Relaxed structures from a DFT study of these cases:
- an O vacancy with added N near the interface of amorphous SiO2 on amorphous InGaZnO4
- an O vacancy near the interface of amorphous SiO2 on amorphous InGaZnO4

They can include metastable forms and reference structures, such as a clean host or a free molecule. Learned potentials proposed many of the starting structures, and made any amorphous part.

A periodic cell (Ga20In20NO149Si35Zn20, charge +3), relaxed in r2SCAN:
245
Lattice="11 0 0 0 11 0 0 0 26.3236" pbc="T T T"
O 6.79 4.583 0.022
Si 9.296 10.179 0.136
O 4.705 10.331 0.067
O 7.635 10.148 0.223
O 6.66 1.933 0.48
Zn 0.393 5.785 0.507
O 9.893 0.626 0.613
Zn 8.713 2.2 0.62
O 1.551 7.492 0.561
O 2.045 2.454 0.749
O 4.554 3.746 0.654
O 1.932 10.362 0.706
Ga 6.183 0.208 0.813
In 5.324 5.83 0.924
O 9.464 6.104 0.886
O 9.949 9.099 1.178
O 6.433 7.716 1.285
In 0.851 0.889 1.566
Ga 0.81 8.744 1.804
In 8.557 7.582 1.851
Zn 2.862 3.749 2.075
O 0.953 4.726 2.092
O 8.992 3.254 2.182
Zn 5.25 8.889 2.548
O 6.066 10.702 2.572
O 4.391 5.537 2.734
O 3.241 8.728 2.678
Ga 10.628 3.624 2.878
O 10.987 7.539 3.043
O 0.817 10.213 3.088
O 0.445 2.003 3.244
O 5.875 2.781 3.224
Zn 7.815 2.532 3.495
O 3.333 0.65 3.671
Zn 0.76 5.904 3.725
Zn 3.734 7.139 3.714
O 8.17 8.448 3.654
Ga 5.505 4.49 3.823
Zn 7.619 10.247 3.847
Ga 2.543 9.985 3.862
O 2.912 3.568 4.031
O 7.058 5.499 3.971
O 8.626 0.84 4.098
In 5.293 1.041 4.183
O 5.288 8.161 4.436
O 10.368 4.553 4.487
In 10.705 0.595 4.676
O 2.346 6.309 4.734
In 9.984 8.15 4.799
Zn 6.919 7.28 4.931
Ga 2.682 2.014 4.965
O 6.41 10.754 5.39
O 7.354 2.932 5.483
In 8.337 4.846 5.534
O 2.551 9.114 5.506
O 4.884 4.635 5.597
O 1.595 0.739 5.675
Ga 3.039 4.856 5.663
O 9.988 9.947 5.759
O 8.625 6.903 5.889
O 4.317 1.927 6.033
O 0.237 7.115 6.135
Zn 5.193 9.247 6.103
Zn 10.898 3.628 6.206
O 10.112 1.856 6.258
In 8.043 1.036 6.359
Ga 2.026 7.522 6.384
O 1.889 3.58 6.454
Ga 5.805 3.319 6.615
O 3.174 6.237 7.168
O 6.128 7.813 7.192
In 2.097 10.42 7.22
O 9.573 4.697 7.277
O 6.805 4.685 7.479
Ga 10.031 6.582 7.474
O 6.214 1.739 7.633
O 4.229 10.143 7.58
Zn 9.919 9.785 7.713
Ga 4.575 0.947 7.843
Zn 5.155 6.214 7.914
O 7.938 10.495 7.933
O 1.819 8.497 8.095
Ga 2.139 3.121 8.231
Ga 7.447 8.639 8.182
Zn 10.476 1.534 8.256
O 9.22 8.052 8.33
O 8.628 2.062 8.36
O 0.393 10.834 8.383
O 2.875 1.451 8.53
Ga 8.05 3.857 8.603
O 4.487 4.406 8.708
O 0.4 6.028 8.703
O 0.465 3.076 8.961
Ga 7.133 1.125 9.272
N 3.192 4.374 9.264
In 2.263 6.768 9.279
O 5.155 0.549 9.725
Ga 10.726 4.621 9.656
O 8.924 4.969 9.839
O 4.236 7.269 9.821
O 6.955 3.003 9.935
O 6.818 8.81 9.912
In 4.76 9.411 9.888
Zn 1.006 9.564 9.963
O 3.417 3.593 10.534
Zn 5.434 3.945 10.565
In 3.248 1.176 10.767
O 6.281 5.763 10.812
O 2.879 10.116 10.758
O 10.418 10.305 10.831
O 7.793 0.497 10.875
O 1.458 7.917 10.994
In 8.464 9.503 11.102
O 0.425 4.981 11.335
Ga 8.052 5.773 11.292
O 9.825 2.528 11.355
Ga 4.975 6.798 11.528
Ga 10.658 0.929 11.717
Zn 1.848 3.762 11.707
O 8.972 7.31 11.732
O 1.379 1.766 11.77
In 7.827 2.395 11.825
O 4.858 8.581 12.081
O 5.753 2.635 12.262
In 0.248 6.931 12.357
O 7.957 4.462 12.621
Zn 10.185 3.979 12.652
In 2.737 8.992 12.744
O 3.62 1.234 12.893
O 4.538 5.613 12.948
O 7.71 9.498 13.089
O 9.989 0.166 13.329
O 2.265 6.885 13.34
Si 5.112 1.6 13.429
O 5.958 0.214 13.502
O 2.4 4.143 13.501
O 10.549 8.503 13.616
Ga 5.819 9.27 13.595
O 10.29 5.639 13.701
Zn 8.641 7.888 13.682
O 1.433 10.372 13.707
In 6.194 4.173 13.937
Si 3.116 5.573 13.854
Zn 7.937 0.207 14.003
In 1.881 1.932 13.992
O 8.216 2.116 14.076
O 10.854 2.741 14.051
Si 10.89 10.016 14.081
O 6.529 7.674 14.344
O 4.088 9.306 14.493
O 5.155 2.553 14.701
Si 9.518 2.603 14.973
Si 9.784 5.54 15.231
O 3.479 5.652 15.428
O 8.638 6.728 15.387
O 9.124 4.092 15.504
O 6.415 5.282 15.559
Si 6.965 6.76 15.613
O 10.376 10.117 15.635
O 2.11 2.057 15.956
Si 4.063 9.76 16.077
O 9.806 1.626 16.217
O 0.024 5.791 16.192
O 5.419 10.646 16.206
O 7.921 10.882 16.373
O 2.749 10.581 16.496
Si 9.542 0.084 16.63
O 4.415 3.768 17.045
Si 3.6 5.141 16.975
O 6.633 7.453 17.021
O 4.228 8.533 17.093
Si 6.524 0.242 17.212
Si 2.461 1.059 17.151
O 6.31 1.831 17.404
O 2.099 4.974 17.585
Si 0.597 5.562 17.674
O 4.443 6.157 17.925
Si 5.246 7.546 17.87
O 3.784 1.461 18.014
Si 4.96 2.573 17.959
O 1.243 1.002 18.21
O 9.915 10.818 18.161
O 0.608 7.041 18.326
O 10.595 4.603 18.52
O 6.493 10.534 18.665
Si 10.895 0.778 19.05
O 10.033 2.13 19.296
O 5.732 8.108 19.319
O 5.338 3.143 19.437
O 2.626 8.146 19.644
Si 10.302 3.638 19.786
Si 1.179 7.427 19.769
Si 5.879 9.643 19.87
O 4.362 10.025 20.313
O 3.077 4.024 20.418
O 0.246 0.092 20.459
O 0.183 8.45 20.529
O 1.349 6.075 20.631
O 0.603 3.56 20.728
Si 4.657 3.899 20.677
O 9.073 4.2 20.728
O 5.189 5.422 20.89
Si 3.345 8.908 20.884
Si 1.75 4.598 21.109
O 6.742 9.829 21.223
Si 0.614 9.796 21.332
O 2.19 9.688 21.708
O 4.057 7.759 21.805
O 4.894 3.083 22.059
Si 4.979 6.467 22.101
Si 8.771 4.038 22.307
O 6.464 6.985 22.457
O 7.461 3.153 22.587
O 1.912 4.691 22.713
O 10.828 9.874 22.727
Si 6.746 10.441 22.738
O 6.052 0.898 22.842
Si 6.044 2.491 23.015
O 10.091 3.43 23.017
O 8.876 8.108 22.982
O 8.322 10.691 23.078
O 8.519 5.469 23.153
Si 7.805 6.96 23.305
O 4.335 5.634 23.378
Si 9.43 9.581 23.419
O 6.085 9.444 23.813
Si 2.894 5.078 23.91
O 5.704 2.883 24.57
Si 10.518 3.413 24.574
O 0.697 2.335 24.841
O 2.939 3.724 24.837
O 2.28 6.335 24.762
O 7.471 6.996 24.92
O 9.725 9.652 25.013
O 2.841 9.077 25.058
O 2.95 0.936 25.153
O 10.83 4.907 25.163
O 9.085 3.119 25.336
Si 2.218 2.393 25.436
In 8.624 5.24 25.558
In 6.062 8.541 25.596
Si 2.721 7.576 25.701
Si 3.103 10.474 25.885
Si 5.849 3.232 26.138
O 4.287 7.274 26.135

A periodic cell (Ga20In20NO149Si35Zn20, charge +3), relaxed in r2SCAN:
245
Lattice="11 0 0 0 11 0 0 0 26.3236" pbc="T T T"
O 6.8 4.597 -0.002
O 4.728 10.326 0.074
O 7.677 10.156 0.244
Si 9.349 10.198 0.151
O 6.691 1.948 0.494
Zn 0.387 5.856 0.534
O 1.607 7.487 0.527
O 9.923 0.657 0.631
Zn 8.741 2.22 0.648
O 4.584 3.75 0.662
O 1.966 10.371 0.72
Ga 6.22 0.216 0.8
O 2.068 2.465 0.78
In 5.334 5.844 0.904
O 9.455 6.136 0.924
O 10.013 9.12 1.171
O 6.405 7.753 1.264
In 0.873 0.893 1.594
In 8.552 7.691 1.785
Ga 1.058 8.758 1.87
Zn 2.861 3.796 2.076
O 0.96 4.761 2.093
O 8.997 3.298 2.208
Zn 5.16 8.945 2.488
O 6.034 10.727 2.557
O 4.34 5.571 2.696
O 3.035 8.77 2.71
Ga 10.653 3.651 2.874
O 0.098 7.58 3.041
O 0.775 10.275 3.119
O 5.865 2.833 3.242
O 0.442 2.033 3.258
Zn 7.783 2.578 3.487
O 3.304 0.704 3.619
O 8.178 8.511 3.616
Zn 0.782 5.928 3.744
Zn 3.682 7.177 3.689
Ga 5.473 4.552 3.798
O 7.02 5.57 3.912
Zn 7.578 10.284 3.866
O 2.87 3.61 4.034
Ga 2.453 10.093 3.985
O 8.562 0.907 4.135
In 5.25 1.077 4.151
O 5.242 8.211 4.334
O 10.424 4.56 4.504
In 10.651 0.651 4.679
In 10.017 8.21 4.731
O 2.357 6.335 4.776
Zn 6.893 7.356 4.902
Ga 2.635 2.048 4.952
In 8.44 4.92 5.335
O 6.351 10.801 5.374
O 7.36 3.072 5.525
O 1.607 0.658 5.581
O 4.857 4.68 5.563
O 2.619 9.123 5.557
Ga 3.011 4.855 5.679
O 9.961 9.982 5.727
O 8.631 6.957 5.796
O 4.276 1.964 6.005
Zn 5.096 9.278 6.027
O 0.227 7.159 6.111
O 10.097 1.868 6.306
In 8.002 1.124 6.367
Zn 10.847 3.661 6.357
Ga 2.021 7.529 6.4
O 1.875 3.559 6.469
Ga 5.778 3.37 6.568
O 6.137 7.868 7.047
O 9.414 4.773 7.224
O 3.167 6.203 7.223
In 2.058 10.477 7.27
Ga 9.956 6.639 7.419
O 6.156 1.794 7.605
O 4.225 10.131 7.571
O 6.418 4.711 7.735
Zn 9.883 9.836 7.67
Ga 4.55 0.939 7.807
Zn 5.133 6.315 7.918
O 7.887 10.571 7.9
O 1.775 8.546 8.08
Ga 7.4 8.713 8.095
Ga 2.159 3.059 8.248
O 9.158 8.121 8.262
O 2.799 1.327 8.445
Zn 10.375 1.581 8.356
O 8.528 2.151 8.384
O 0.315 10.876 8.417
Ga 7.837 3.908 8.679
O 0.267 6.148 8.693
O 0.424 3.164 8.859
Ga 7.05 1.124 9.257
In 2.18 6.879 9.292
N 3.408 4.054 9.356
Ga 10.696 4.699 9.634
O 5.148 0.525 9.68
O 4.282 7.283 9.664
O 8.859 4.926 9.844
O 6.8 8.793 9.84
In 4.75 9.414 9.815
O 6.807 2.981 10.014
O 2.478 4.924 10.016
Zn 0.97 9.597 9.992
O 3.751 3.187 10.492
O 2.863 10.09 10.724
O 7.759 0.437 10.822
In 3.264 1.111 10.819
O 6.282 5.725 10.844
O 10.407 10.264 10.911
O 1.429 7.938 11.033
Zn 5.456 3.946 11.075
In 8.443 9.447 11.054
Ga 8.049 5.709 11.343
O 9.851 2.422 11.378
O 0.225 4.98 11.383
Ga 4.933 6.805 11.41
Zn 1.847 3.843 11.57
In 7.859 2.319 11.743
O 8.952 7.268 11.728
Ga 10.712 0.871 11.797
O 1.405 1.777 11.788
O 4.821 8.576 12.015
In 0.198 6.907 12.38
O 5.903 2.59 12.513
O 8.049 4.346 12.64
Zn 10.138 3.947 12.669
O 4.339 5.644 12.706
In 2.712 8.924 12.745
O 3.66 1.237 12.956
O 7.705 9.444 13.039
O 9.979 0.156 13.415
O 2.339 4.148 13.413
O 2.154 6.897 13.42
O 5.984 0.124 13.512
Si 5.145 1.511 13.546
Ga 5.809 9.201 13.537
Zn 8.604 7.832 13.669
O 10.486 8.469 13.653
O 1.408 10.296 13.663
Si 3.08 5.576 13.77
O 10.25 5.628 13.759
Zn 7.956 0.123 14.001
In 1.936 2.067 13.978
O 10.865 2.748 14.088
Si 10.887 9.965 14.114
O 8.235 2.066 14.219
O 6.518 7.596 14.256
In 6.745 3.68 14.414
O 4.104 9.258 14.48
O 5.236 2.331 14.903
Si 9.594 2.557 15.053
Si 9.743 5.525 15.269
O 3.49 5.582 15.343
O 8.574 6.679 15.423
O 9.062 4.048 15.529
O 6.338 5.243 15.537
Si 6.898 6.717 15.564
O 10.423 10.076 15.685
O 2.109 2.116 15.956
Si 4.067 9.758 16.05
O 10.966 5.743 16.245
O 5.453 10.595 16.212
O 9.884 1.592 16.293
O 2.769 10.633 16.404
O 7.96 10.87 16.388
Si 9.582 0.038 16.672
Si 3.605 5.109 16.902
O 6.537 7.472 16.929
O 4.452 3.757 17.04
Si 2.472 1.079 17.115
O 4.149 8.563 17.117
Si 6.547 0.212 17.214
O 6.339 1.806 17.417
O 2.107 4.924 17.52
Si 0.616 5.514 17.692
Si 5.186 7.553 17.834
O 4.403 6.154 17.862
O 3.793 1.451 17.997
Si 4.976 2.554 17.954
O 1.254 0.979 18.176
O 9.938 10.769 18.206
O 0.648 6.991 18.346
O 10.637 4.548 18.555
O 6.515 10.512 18.668
Si 10.937 0.744 19.06
O 10.061 2.085 19.327
O 5.726 8.084 19.279
O 5.36 3.121 19.432
O 2.657 8.088 19.673
Si 10.338 3.589 19.822
Si 1.202 7.385 19.794
Si 5.89 9.609 19.856
O 4.377 9.993 20.312
O 3.108 4.025 20.399
O 0.334 0.067 20.458
O 0.214 8.426 20.538
Si 4.686 3.887 20.669
O 1.343 6.035 20.665
O 0.644 3.502 20.756
O 9.112 4.168 20.753
O 5.233 5.405 20.885
Si 3.378 8.869 20.9
Si 1.78 4.559 21.119
O 6.757 9.79 21.208
Si 0.658 9.768 21.342
O 2.227 9.64 21.735
O 4.104 7.733 21.822
O 4.918 3.075 22.055
Si 5.029 6.441 22.106
Si 8.803 4.033 22.333
O 6.51 6.97 22.46
O 7.485 3.159 22.614
O 1.968 4.632 22.718
O 10.862 9.873 22.726
Si 6.775 10.434 22.71
O 6.082 0.893 22.807
Si 6.066 2.482 23.014
O 10.123 3.433 23.048
O 8.914 8.114 22.996
O 8.351 10.692 23.035
O 8.561 5.472 23.165
Si 7.848 6.961 23.314
O 4.388 5.601 23.38
Si 9.459 9.596 23.417
O 6.115 9.454 23.801
Si 2.934 5.073 23.906
O 5.716 2.85 24.575
Si 10.547 3.437 24.606
O 2.304 6.37 24.68
O 0.726 2.36 24.872
O 2.965 3.752 24.88
O 7.505 7.008 24.926
O 2.863 9.103 25.042
O 9.746 9.71 25.005
O 2.977 0.957 25.176
O 10.851 4.935 25.192
O 9.115 3.141 25.368
Si 2.245 2.414 25.469
In 8.65 5.257 25.587
Si 2.745 7.584 25.647
In 6.076 8.546 25.573
Si 3.126 10.487 25.887
Si 5.87 3.235 26.135
O 4.308 7.273 26.083

A periodic cell (Ga20In20NO149Si35Zn20, charge +3), relaxed in r2SCAN:
245
Lattice="11 0 0 0 11 0 0 0 26.3236" pbc="T T T"
O 4.708 10.361 0.01
Si 9.245 10.15 0.113
O 7.59 10.157 0.16
Zn 0.404 5.772 0.443
O 6.668 1.954 0.47
O 1.523 7.522 0.539
O 9.855 0.595 0.586
Zn 8.715 2.202 0.602
O 4.549 3.743 0.649
O 1.953 10.383 0.638
O 2.041 2.437 0.705
Ga 6.167 0.232 0.765
In 5.323 5.855 0.86
O 9.475 6.083 0.857
O 9.858 9.07 1.178
O 6.467 7.711 1.264
In 0.834 0.858 1.486
Ga 0.676 8.708 1.755
In 8.548 7.477 1.931
Zn 2.898 3.729 2.018
O 1 4.728 2.027
O 9.055 3.25 2.169
Zn 5.358 8.896 2.522
O 6.11 10.744 2.536
O 3.388 8.733 2.575
O 4.467 5.56 2.697
Ga 10.724 3.588 2.812
O 10.915 7.493 3.011
O 0.831 10.17 2.993
O 0.496 1.96 3.181
O 5.982 2.806 3.203
Zn 7.888 2.502 3.476
O 3.35 0.641 3.665
Ga 5.649 4.55 3.724
Zn 0.796 5.901 3.672
Zn 3.807 7.168 3.665
O 8.216 8.499 3.675
Ga 2.587 9.947 3.701
O 7.191 5.604 3.795
Zn 7.667 10.296 3.797
O 2.904 3.58 3.988
O 8.703 0.858 4.124
In 5.312 1.072 4.131
O 5.335 8.205 4.429
O 10.503 4.485 4.452
O 2.399 6.305 4.623
In 10.77 0.639 4.685
In 10.045 8.194 4.809
Ga 2.737 2.036 4.939
Zn 6.951 7.335 4.959
In 8.556 4.886 5.246
O 2.404 9.078 5.324
O 6.491 10.841 5.335
O 7.45 3.076 5.504
O 5.004 4.686 5.468
Ga 3.141 4.865 5.559
O 1.608 0.874 5.714
O 8.647 6.899 5.839
O 10.238 9.95 5.809
O 4.385 2.03 5.955
O 0.239 6.953 6.032
Zn 5.253 9.399 6.024
Ga 2.027 7.458 6.247
O 10.149 1.886 6.27
Zn 10.974 3.643 6.314
In 8.089 1.107 6.372
Ga 5.841 3.333 6.517
O 1.969 3.719 6.512
O 3.303 6.259 7.003
In 2.035 10.344 7.048
O 6.214 7.991 7.111
O 9.427 4.697 7.205
O 4.12 10.313 7.307
Ga 9.994 6.577 7.424
O 6.254 1.73 7.574
Ga 4.583 0.994 7.85
O 6.408 4.577 7.842
Zn 10.025 9.822 7.777
Zn 4.979 6.708 7.862
O 1.777 8.441 7.882
O 8.038 10.546 7.915
Ga 7.509 8.736 8.19
Zn 10.545 1.555 8.289
Ga 2.208 3.381 8.332
O 9.256 8.089 8.252
O 8.674 2.061 8.366
O 0.528 10.879 8.433
Ga 8.081 3.838 8.55
O 3.149 1.862 8.697
O 0.317 6.062 8.677
O 0.46 3.181 8.878
Ga 7.159 1.088 9.262
In 2.106 6.96 9.296
O 2.802 4.856 9.357
O 5.225 0.443 9.647
Zn 5.624 4.272 9.712
Ga 10.696 4.666 9.69
O 4.186 7.36 9.667
O 8.88 4.977 9.805
O 6.943 2.953 9.922
O 6.895 8.835 9.915
In 4.859 9.393 10.137
Zn 1.081 9.817 10.147
N 3.838 4.585 10.348
O 6.286 5.912 10.679
O 2.947 10.21 10.829
O 10.401 10.41 10.848
O 7.781 0.475 10.889
In 3.378 1.298 10.875
O 1.411 8.026 11.023
O 3.389 3.498 11.089
In 8.502 9.506 11.168
Ga 8 5.799 11.276
O 9.762 2.551 11.378
O 0.329 5.025 11.374
Ga 4.726 6.492 11.426
O 8.989 7.296 11.729
Ga 10.617 0.991 11.838
In 7.737 2.393 11.825
O 1.354 1.754 11.856
Zn 1.651 3.756 11.863
O 4.774 8.38 12.099
O 5.746 2.439 12.384
In 0.208 6.939 12.388
O 7.863 4.474 12.591
Zn 10.02 3.999 12.691
In 2.729 8.978 12.822
O 3.582 1.104 13.017
O 4.492 5.55 13.072
O 7.667 9.416 13.096
O 2.226 6.857 13.342
O 9.928 0.104 13.377
O 5.901 0.054 13.604
Si 5.085 1.463 13.551
Ga 5.786 9.108 13.612
O 2.266 4.155 13.665
O 10.223 5.633 13.73
Zn 8.591 7.802 13.717
O 10.484 8.459 13.662
O 1.382 10.302 13.747
In 6.038 4.088 13.903
Si 3.052 5.555 13.943
Zn 7.872 0.151 14.021
O 10.796 2.688 14.027
In 1.877 1.945 14.058
O 8.179 2.069 14.095
Si 10.843 9.965 14.131
O 6.537 7.573 14.38
O 4.068 9.193 14.547
O 5.082 2.446 14.804
Si 9.483 2.549 14.984
Si 9.761 5.493 15.27
O 9.128 4.037 15.54
O 6.404 5.157 15.543
O 3.421 5.692 15.515
O 8.611 6.66 15.471
Si 6.937 6.635 15.647
O 10.349 10.06 15.689
O 2.011 2.006 16.029
Si 4.04 9.699 16.118
O 9.792 1.577 16.229
O 0.03 5.759 16.19
O 5.378 10.601 16.252
O 7.888 10.852 16.381
O 2.724 10.529 16.513
Si 9.508 0.046 16.656
Si 3.548 5.12 17.04
O 6.581 7.327 17.05
O 4.356 3.742 17.07
O 4.208 8.485 17.148
Si 6.497 0.213 17.226
Si 2.424 0.996 17.191
O 6.278 1.8 17.424
O 2.052 4.938 17.654
Si 0.561 5.554 17.689
Si 5.218 7.485 17.916
O 3.755 1.418 18.03
Si 4.921 2.54 17.963
O 4.389 6.112 18.015
O 9.861 10.798 18.197
O 1.231 0.903 18.278
O 0.58 7.045 18.319
O 10.529 4.621 18.526
O 6.499 10.502 18.677
Si 10.852 0.752 19.078
O 10.019 2.128 19.284
O 5.731 8.073 19.347
O 5.3 3.113 19.444
O 2.603 8.163 19.628
Si 10.26 3.637 19.778
Si 1.161 7.437 19.756
Si 5.881 9.615 19.875
O 4.368 10.012 20.318
O 3.037 3.999 20.428
O 0.16 0.096 20.514
O 0.167 8.454 20.525
O 1.345 6.088 20.618
O 0.556 3.585 20.729
Si 4.618 3.876 20.676
O 9.018 4.182 20.714
O 5.152 5.399 20.888
Si 3.326 8.912 20.873
Si 1.718 4.606 21.102
O 6.754 9.813 21.219
Si 0.592 9.792 21.342
O 2.176 9.707 21.69
O 4.02 7.749 21.794
O 4.854 3.063 22.063
Si 4.948 6.461 22.083
Si 8.732 4.024 22.292
O 6.439 6.974 22.425
O 7.423 3.146 22.59
O 1.877 4.713 22.71
Si 6.746 10.43 22.727
O 6.044 0.882 22.835
O 10.834 9.83 22.757
Si 6.011 2.474 23.008
O 10.055 3.411 22.992
O 8.853 8.091 22.952
O 8.491 5.457 23.139
O 8.321 10.678 23.085
Si 7.774 6.951 23.277
O 4.312 5.641 23.374
Si 9.418 9.551 23.414
O 6.073 9.425 23.785
Si 2.869 5.093 23.899
Si 10.504 3.41 24.54
O 5.67 2.861 24.565
O 0.684 2.333 24.807
O 2.923 3.738 24.822
O 2.265 6.342 24.776
O 7.445 6.989 24.893
O 2.843 9.087 25.007
O 9.699 9.592 25.012
O 2.956 0.951 25.077
O 10.823 4.91 25.109
O 9.083 3.126 25.327
Si 2.21 2.392 25.392
In 8.618 5.25 25.522
In 6.075 8.558 25.58
Si 2.712 7.605 25.685
Si 3.11 10.494 25.818
Si 5.839 3.235 26.12
O 4.28 7.306 26.117
O 6.777 4.589 26.308

A periodic cell (Ga20In20NO149Si35Zn20, charge +4, net moment 1 μB), relaxed in r2SCAN:
245
Lattice="11 0 0 0 11 0 0 0 26.3236" pbc="T T T"
Si 9.324 10.208 0.129
O 4.72 10.33 0.071
O 7.662 10.154 0.235
O 6.687 1.95 0.496
Zn 0.401 5.83 0.494
O 1.576 7.502 0.519
O 9.906 0.651 0.639
Zn 8.732 2.227 0.638
O 4.583 3.747 0.657
O 1.94 10.365 0.702
Ga 6.208 0.219 0.789
O 2.068 2.462 0.776
In 5.334 5.842 0.875
O 9.468 6.127 0.897
O 9.991 9.113 1.145
O 6.421 7.74 1.259
In 0.865 0.9 1.58
In 8.544 7.644 1.793
Ga 0.866 8.777 1.761
Zn 2.886 3.803 2.054
O 0.985 4.764 2.076
O 9.017 3.294 2.202
Zn 5.23 8.932 2.486
O 6.06 10.743 2.559
O 4.375 5.559 2.688
O 3.211 8.751 2.652
Ga 10.676 3.654 2.853
O 0.062 7.575 3.015
O 0.801 10.245 3.085
O 0.457 2.028 3.26
O 5.886 2.835 3.252
Zn 7.806 2.589 3.489
O 8.203 8.541 3.597
O 3.297 0.675 3.662
Zn 0.811 5.947 3.707
Zn 3.747 7.166 3.671
Ga 5.524 4.567 3.785
Ga 2.515 9.996 3.848
O 7.072 5.58 3.891
Zn 7.61 10.316 3.855
O 2.859 3.621 4.035
In 5.261 1.073 4.135
O 8.585 0.932 4.162
O 5.287 8.215 4.378
O 10.443 4.573 4.474
In 10.669 0.688 4.715
In 10.037 8.239 4.721
O 2.385 6.364 4.755
Ga 2.649 2.041 4.913
Zn 6.939 7.374 4.872
In 8.472 4.939 5.338
O 6.378 10.834 5.381
O 7.359 3.111 5.547
O 4.874 4.717 5.54
O 2.541 9.171 5.505
Ga 3.027 4.873 5.644
O 1.552 0.837 5.707
O 10.012 9.999 5.74
O 8.642 6.987 5.789
O 4.284 2 6.005
Zn 5.161 9.307 6.036
O 0.247 7.167 6.085
O 10.053 1.905 6.347
Zn 10.85 3.684 6.297
In 7.983 1.158 6.389
Ga 2.036 7.556 6.362
O 1.859 3.663 6.5
Ga 5.757 3.38 6.551
O 6.155 7.911 7.102
O 9.487 4.818 7.206
O 3.179 6.232 7.23
In 2.039 10.491 7.224
Ga 9.99 6.665 7.396
O 4.203 10.153 7.535
O 6.152 1.812 7.631
Zn 9.903 9.861 7.679
Ga 4.55 0.949 7.791
O 6.311 4.694 7.798
Zn 5.142 6.375 7.872
O 7.9 10.595 7.932
O 1.77 8.566 8.05
Ga 7.438 8.728 8.136
Ga 2.067 3.004 8.189
O 9.197 8.136 8.266
Zn 10.325 1.6 8.375
O 0.327 10.913 8.433
O 2.823 1.368 8.479
O 8.483 2.194 8.46
O 0.302 6.134 8.687
Ga 7.678 3.89 8.794
O 0.415 3.148 8.945
Ga 7.032 1.112 9.294
In 2.174 6.901 9.26
N 3.236 3.964 9.514
Ga 10.601 4.707 9.57
O 5.135 0.502 9.68
O 4.26 7.275 9.672
O 8.789 4.954 9.822
In 4.75 9.399 9.807
O 6.81 8.797 9.872
Zn 0.963 9.61 9.98
O 6.71 2.968 10.12
O 2.603 4.922 10.168
O 3.845 3.17 10.418
O 2.86 10.071 10.725
In 3.27 1.082 10.818
O 6.291 5.757 10.846
O 7.737 0.433 10.865
O 10.398 10.264 10.912
O 1.423 7.933 11.007
In 8.438 9.452 11.104
Zn 5.449 4.024 11.317
O 0.165 4.984 11.327
O 9.827 2.422 11.395
Ga 8.046 5.728 11.369
Ga 4.94 6.821 11.417
Zn 1.619 3.767 11.653
O 8.971 7.274 11.742
Ga 10.687 0.868 11.796
O 1.407 1.768 11.755
In 7.833 2.302 11.8
O 4.815 8.575 12.023
In 0.206 6.905 12.36
O 5.891 2.597 12.617
O 8.028 4.351 12.649
O 4.361 5.555 12.647
Zn 10.065 3.963 12.673
In 2.712 8.926 12.75
O 3.652 1.21 12.948
O 7.718 9.422 13.103
O 9.973 0.15 13.419
O 2.351 4.095 13.395
O 2.198 6.853 13.356
O 5.985 0.098 13.504
Si 5.124 1.465 13.583
O 10.532 8.468 13.648
Ga 5.811 9.171 13.557
Si 3.099 5.522 13.736
Zn 8.643 7.822 13.69
O 1.416 10.332 13.66
O 10.279 5.622 13.753
In 1.936 2.002 14.005
Zn 7.945 0.093 14.086
O 10.87 2.735 14.057
Si 10.897 9.971 14.117
O 8.236 2.053 14.241
O 6.474 7.523 14.209
O 4.1 9.25 14.484
In 6.721 3.588 14.553
O 5.184 2.24 14.967
Si 9.618 2.547 15.05
O 3.519 5.541 15.303
Si 9.752 5.522 15.262
O 8.565 6.665 15.386
O 9.084 4.039 15.522
Si 6.884 6.696 15.54
O 6.348 5.212 15.576
O 10.43 10.066 15.686
O 2.089 2.119 15.977
Si 4.07 9.755 16.057
O 10.959 5.765 16.244
O 5.471 10.572 16.208
O 9.914 1.582 16.285
O 2.777 10.645 16.387
O 7.971 10.88 16.369
Si 9.597 0.034 16.677
Si 3.615 5.098 16.881
O 6.527 7.49 16.883
O 4.456 3.743 17.035
Si 2.471 1.075 17.131
O 4.137 8.564 17.125
Si 6.553 0.206 17.215
O 6.343 1.801 17.415
O 2.111 4.931 17.482
Si 0.623 5.522 17.687
O 4.418 6.148 17.826
Si 5.192 7.552 17.819
O 3.797 1.442 18.004
Si 4.977 2.547 17.964
O 1.256 0.956 18.187
O 9.933 10.768 18.211
O 0.662 6.997 18.339
O 10.65 4.55 18.545
O 6.537 10.503 18.663
Si 10.932 0.744 19.072
O 10.062 2.091 19.312
O 5.746 8.074 19.259
O 5.362 3.12 19.434
O 2.669 8.082 19.671
Si 10.34 3.595 19.815
Si 1.211 7.387 19.791
Si 5.905 9.596 19.849
O 4.392 9.984 20.293
O 3.101 4.019 20.389
O 0.317 0.075 20.473
O 0.224 8.432 20.53
Si 4.678 3.886 20.67
O 9.11 4.174 20.741
O 1.341 6.033 20.656
O 0.64 3.502 20.755
O 5.219 5.405 20.885
Si 3.386 8.872 20.894
Si 1.778 4.559 21.116
O 6.768 9.777 21.2
Si 0.665 9.77 21.342
O 2.238 9.655 21.721
O 4.108 7.739 21.823
O 4.906 3.073 22.056
Si 5.024 6.442 22.106
Si 8.798 4.032 22.321
O 6.509 6.967 22.451
O 7.475 3.166 22.602
O 1.969 4.639 22.714
O 10.876 9.859 22.732
Si 6.782 10.434 22.698
O 6.087 0.891 22.789
Si 6.062 2.479 23.003
O 10.114 3.42 23.034
O 8.915 8.111 22.991
O 8.359 10.693 23.018
O 8.561 5.47 23.163
Si 7.845 6.96 23.305
O 4.385 5.609 23.386
Si 9.463 9.593 23.403
O 6.123 9.458 23.794
Si 2.932 5.072 23.907
O 5.714 2.839 24.568
Si 10.542 3.422 24.59
O 2.3 6.356 24.704
O 0.72 2.347 24.87
O 2.961 3.746 24.875
O 7.498 7.007 24.919
O 2.858 9.1 25.036
O 9.739 9.714 24.996
O 2.974 0.954 25.173
O 10.851 4.922 25.169
O 9.11 3.134 25.356
Si 2.24 2.409 25.46
In 8.649 5.253 25.559
In 6.071 8.547 25.561
Si 2.736 7.588 25.652
Si 3.117 10.483 25.88
Si 5.868 3.231 26.124
O 4.301 7.283 26.091
O 6.8 4.592 26.311
